Relaxed structures: Fm-3m BaS(100) on P-3m1 CaMg2Sb2(10-11)

8 cells of BaS(100) on 4 of CaMg2Sb2(10-11), with [01-1] along [2-1-1-3]; the film is strained by +0.1% and −2.7% in the plane and +0.7% along its normal. The learned potential PET-MAD placed the film on the substrate, for up to three pairs of terminations. DFT then relaxed up to 6 Å on each side of the interface, with the rest of the substrate held and the rest of the film rigid, and the same atoms of each slab alone.

The interface (48 Ba, 28 Ca, 56 Mg, 48 S and 56 Sb atoms), relaxed in r2SCAN+rVV10:
236
Lattice="2.3259 8.547 0 -16.2813 8.547 0 0 0 56" pbc="T T F"
Mg -0.001 2.035 7.271
Mg -11.631 10.582 7.271
Mg -6.979 10.582 7.271
Mg -2.327 10.582 7.271
Sb -2.327 3.494 7.637
Sb -13.957 12.041 7.637
Sb -9.305 12.041 7.637
Sb -4.653 12.041 7.637
Ca -9.305 5.756 8.113
Ca -4.653 5.756 8.113
Ca -0.001 5.756 8.113
Ca -11.631 14.303 8.113
Sb -11.631 7.971 8.207
Sb -6.979 7.971 8.207
Sb -2.327 7.971 8.207
Sb -13.957 16.518 8.207
Mg -13.956 9.363 9.078
Mg -9.305 9.363 9.078
Mg -4.653 9.363 9.078
Mg -0.001 9.363 9.078
Mg -6.976 3.855 10.476
Mg -2.324 3.855 10.476
Mg -13.953 12.402 10.476
Mg -9.301 12.402 10.476
Sb -9.304 5.334 11.251
Sb -4.652 5.334 11.251
Sb 0 5.334 11.251
Sb -11.63 13.881 11.251
Ca -11.629 7.624 11.515
Ca -6.977 7.624 11.515
Ca -2.325 7.624 11.515
Ca -13.955 16.171 11.515
Sb -2.326 1.319 11.863
Sb -13.955 9.866 11.863
Sb -9.304 9.866 11.863
Sb -4.652 9.866 11.863
Mg -4.652 2.77 12.61
Mg 0 2.77 12.61
Mg -11.63 11.317 12.61
Mg -6.978 11.317 12.61
Mg -9.304 5.781 14.047
Mg -4.652 5.781 14.047
Mg 0 5.781 14.047
Mg -11.63 14.328 14.047
Sb -11.63 7.232 14.794
Sb -6.978 7.232 14.794
Sb -2.326 7.232 14.794
Sb -13.955 15.779 14.794
Ca -13.955 9.498 15.105
Ca -9.304 9.498 15.105
Ca -4.652 9.498 15.105
Ca 0 9.498 15.105
Sb -4.652 3.218 15.416
Sb 0 3.218 15.416
Sb -11.63 11.765 15.416
Sb -6.978 11.765 15.416
Mg -6.978 4.669 16.163
Mg -2.326 4.669 16.163
Mg -13.955 13.216 16.163
Mg -9.304 13.216 16.163
Mg -11.63 7.68 17.6
Mg -6.978 7.68 17.6
Mg -2.326 7.68 17.6
Mg -13.955 16.227 17.6
Sb -13.955 9.131 18.347
Sb -9.304 9.131 18.347
Sb -4.652 9.131 18.347
Sb 0 9.131 18.347
Ca -4.652 2.85 18.658
Ca 0 2.85 18.658
Ca -11.63 11.397 18.658
Ca -6.978 11.397 18.658
Sb -6.978 5.117 18.969
Sb -2.326 5.117 18.969
Sb -13.955 13.664 18.969
Sb -9.304 13.664 18.969
Mg -9.304 6.568 19.716
Mg -4.652 6.568 19.716
Mg 0 6.568 19.716
Mg -11.63 15.115 19.716
Mg -13.955 9.579 21.153
Mg -9.304 9.579 21.153
Mg -4.652 9.579 21.153
Mg 0 9.579 21.153
Sb -4.652 2.482 21.9
Sb 0 2.482 21.9
Sb -11.63 11.029 21.9
Sb -6.978 11.029 21.9
Ca -6.978 4.749 22.211
Ca -2.326 4.749 22.211
Ca -13.955 13.296 22.211
Ca -9.304 13.296 22.211
Sb -9.304 7.016 22.522
Sb -4.652 7.016 22.522
Sb 0 7.016 22.522
Sb -11.63 15.563 22.522
Mg -11.63 8.467 23.269
Mg -6.978 8.467 23.269
Mg -2.326 8.467 23.269
Mg -13.955 17.014 23.269
Mg -4.652 2.931 24.706
Mg 0 2.93 24.706
Mg -11.63 11.477 24.706
Mg -6.978 11.477 24.706
Sb -6.984 4.386 25.423
Sb -2.344 4.36 25.437
Sb -9.296 12.984 25.4
Sb -13.958 12.941 25.469
Ca -11.625 15.211 25.734
Ca -4.669 6.618 25.804
Ca -0.035 6.571 25.812
Ca -9.271 6.681 25.758
Sb 0.023 0.365 26.02
Sb -2.343 8.839 26.082
Sb -11.589 8.941 26.055
Sb -6.972 8.903 26.103
Mg -2.355 1.757 26.688
Mg -4.642 10.348 26.744
Mg -9.259 10.446 26.763
Mg -13.918 10.394 26.858
Mg -2.35 4.71 28.245
Mg -6.98 4.855 28.203
Mg -9.235 13.606 28.152
Mg -13.879 13.406 28.305
Ca 2.102 8.296 28.987
Sb -11.602 15.115 28.99
Sb -9.266 6.406 29.103
Sb -4.692 6.109 29.186
Ca -11.478 8.756 29.197
Sb -0.08 6 29.277
Ca -2.457 8.275 29.388
Sb -2.329 2 29.475
Ca -7.025 8.612 29.494
Sb -4.62 10.762 29.507
Sb -9.165 11.033 29.519
Sb -13.622 10.896 29.635
Mg 0.111 3.159 30.246
Mg -4.55 3.452 30.337
Mg -11.251 12.724 30.346
Mg -6.775 12.413 30.361
Ba -14.484 8.044 32.521
Ba -1.473 5.092 32.645
Ba -5.818 5.99 32.611
Ba -10.194 6.904 32.617
S -2.98 7.712 32.639
S -7.383 8.556 32.577
S 0.068 2.364 32.739
Ba -0.218 9.193 32.736
S -10.717 13.7 32.68
S -4.26 3.357 32.813
S -6.379 12.78 32.802
S 1.407 6.572 32.941
S -11.779 9.505 32.851
Ba -4.667 10.206 32.856
Ba -9.112 11.071 32.928
Ba -13.512 12.325 32.919
Ba 0.119 2.203 35.934
S -1.468 4.897 35.913
S -5.818 5.96 35.887
S -10.173 6.975 35.897
Ba -3.041 7.56 35.909
S -14.533 8.079 35.899
Ba -7.43 8.581 35.928
Ba -10.636 13.947 35.921
Ba -4.212 3.302 35.953
Ba 1.311 6.503 35.974
S -0.308 9.183 35.958
Ba -11.808 9.628 35.96
S -4.671 10.211 36.001
S -9.016 11.264 36.033
S -13.384 12.328 36.019
Ba -6.259 12.883 35.967
S 0.136 2.2 39.161
S -4.225 3.268 39.161
Ba -1.463 4.871 39.161
Ba -5.824 5.939 39.161
S 1.299 6.474 39.161
Ba -10.185 7.008 39.161
S -3.062 7.542 39.161
Ba -14.546 8.076 39.161
S -7.423 8.61 39.161
Ba -0.3 9.145 39.161
S -11.784 9.679 39.161
Ba -4.661 10.213 39.161
Ba -9.022 11.281 39.161
Ba -13.383 12.35 39.161
S -6.26 12.884 39.161
S -10.621 13.952 39.161
Ba 0.136 2.2 42.378
Ba -4.225 3.268 42.378
S -1.463 4.871 42.378
S -5.824 5.939 42.378
Ba 1.299 6.474 42.378
S -10.185 7.008 42.378
Ba -3.062 7.542 42.378
S -14.546 8.076 42.378
Ba -7.423 8.61 42.378
S -0.3 9.145 42.378
Ba -11.784 9.679 42.378
S -4.661 10.213 42.378
S -9.022 11.281 42.378
S -13.383 12.35 42.378
Ba -6.26 12.884 42.378
Ba -10.621 13.952 42.378
S 0.139 2.205 45.607
S -4.222 3.274 45.607
Ba -1.457 4.876 45.598
Ba -5.818 5.944 45.598
S 1.302 6.479 45.607
Ba -10.179 7.012 45.598
S -3.059 7.547 45.607
Ba -14.54 8.081 45.598
S -7.42 8.616 45.607
Ba -0.294 9.149 45.598
S -11.781 9.684 45.607
Ba -4.655 10.217 45.598
Ba -9.016 11.286 45.598
Ba -13.377 12.354 45.598
S -6.257 12.889 45.607
S -10.618 13.957 45.607
S -1.457 4.872 48.744
S -5.819 5.941 48.744
S -10.18 7.009 48.744
S -14.541 8.077 48.744
S -0.294 9.146 48.744
S -4.655 10.214 48.744
S -9.017 11.282 48.744
S -13.378 12.351 48.744
Ba 0.142 2.199 48.758
Ba -4.219 3.268 48.758
Ba 1.305 6.473 48.758
Ba -3.056 7.541 48.758
Ba -7.417 8.61 48.758
Ba -11.779 9.678 48.758
Ba -6.254 12.883 48.758
Ba -10.616 13.951 48.758

The strained slab of Fm-3m BaS(100) alone (48 Ba and 48 S atoms), relaxed in r2SCAN+rVV10:
96
Lattice="2.3259 8.547 0 -16.2813 8.547 0 0 0 30.24" pbc="T T F"
S 0.142 2.202 7.145
S -4.216 3.269 7.143
Ba -1.454 4.871 7.13
Ba -5.814 5.939 7.129
S 1.309 6.474 7.143
Ba -10.174 7.008 7.129
S -3.054 7.544 7.144
Ba -14.537 8.076 7.129
S -7.412 8.613 7.143
Ba -0.292 9.142 7.13
S -11.774 9.682 7.144
Ba -4.653 10.213 7.132
Ba -9.014 11.282 7.132
Ba -13.376 12.348 7.134
S -6.25 12.887 7.144
S -10.611 13.956 7.141
Ba 0.14 2.202 10.289
Ba -4.22 3.271 10.289
S -1.46 4.876 10.283
S -5.821 5.943 10.284
Ba 1.304 6.476 10.29
S -10.179 7.011 10.284
Ba -3.058 7.543 10.289
S -14.542 8.079 10.281
Ba -7.419 8.613 10.289
S -0.296 9.148 10.283
Ba -11.779 9.679 10.289
S -4.657 10.217 10.284
S -9.018 11.284 10.283
S -13.379 12.353 10.283
Ba -6.254 12.886 10.289
Ba -10.614 13.954 10.289
S 0.139 2.2 13.514
S -4.222 3.268 13.514
Ba -1.46 4.87 13.514
Ba -5.821 5.939 13.514
S 1.302 6.473 13.514
Ba -10.182 7.007 13.514
S -3.059 7.542 13.514
Ba -14.543 8.076 13.514
S -7.42 8.61 13.514
Ba -0.297 9.144 13.514
S -11.781 9.678 13.514
Ba -4.658 10.212 13.514
Ba -9.019 11.281 13.514
Ba -13.38 12.349 13.514
S -6.257 12.883 13.514
S -10.618 13.952 13.514
Ba 0.139 2.2 16.73
Ba -4.222 3.268 16.73
S -1.46 4.87 16.73
S -5.821 5.939 16.73
Ba 1.302 6.473 16.73
S -10.182 7.007 16.73
Ba -3.059 7.542 16.73
S -14.543 8.076 16.73
Ba -7.42 8.61 16.73
S -0.297 9.144 16.73
Ba -11.781 9.678 16.73
S -4.658 10.212 16.73
S -9.019 11.281 16.73
S -13.38 12.349 16.73
Ba -6.257 12.883 16.73
Ba -10.618 13.952 16.73
S 0.141 2.205 19.96
S -4.22 3.273 19.96
Ba -1.454 4.875 19.951
Ba -5.816 5.943 19.951
S 1.304 6.478 19.96
Ba -10.177 7.012 19.951
S -3.057 7.547 19.96
Ba -14.538 8.08 19.951
S -7.418 8.615 19.96
Ba -0.292 9.149 19.951
S -11.779 9.683 19.96
Ba -4.653 10.217 19.951
Ba -9.014 11.285 19.951
Ba -13.375 12.354 19.951
S -6.255 12.889 19.96
S -10.616 13.957 19.96
Ba 0.144 2.199 23.111
Ba -4.217 3.267 23.111
S -1.455 4.872 23.097
S -5.816 5.94 23.097
Ba 1.307 6.472 23.111
S -10.177 7.008 23.097
Ba -3.054 7.541 23.111
S -14.538 8.077 23.097
Ba -7.415 8.609 23.111
S -0.292 9.145 23.097
Ba -11.776 9.677 23.111
S -4.653 10.213 23.097
S -9.014 11.282 23.097
S -13.375 12.35 23.097
Ba -6.252 12.883 23.111
Ba -10.613 13.951 23.111
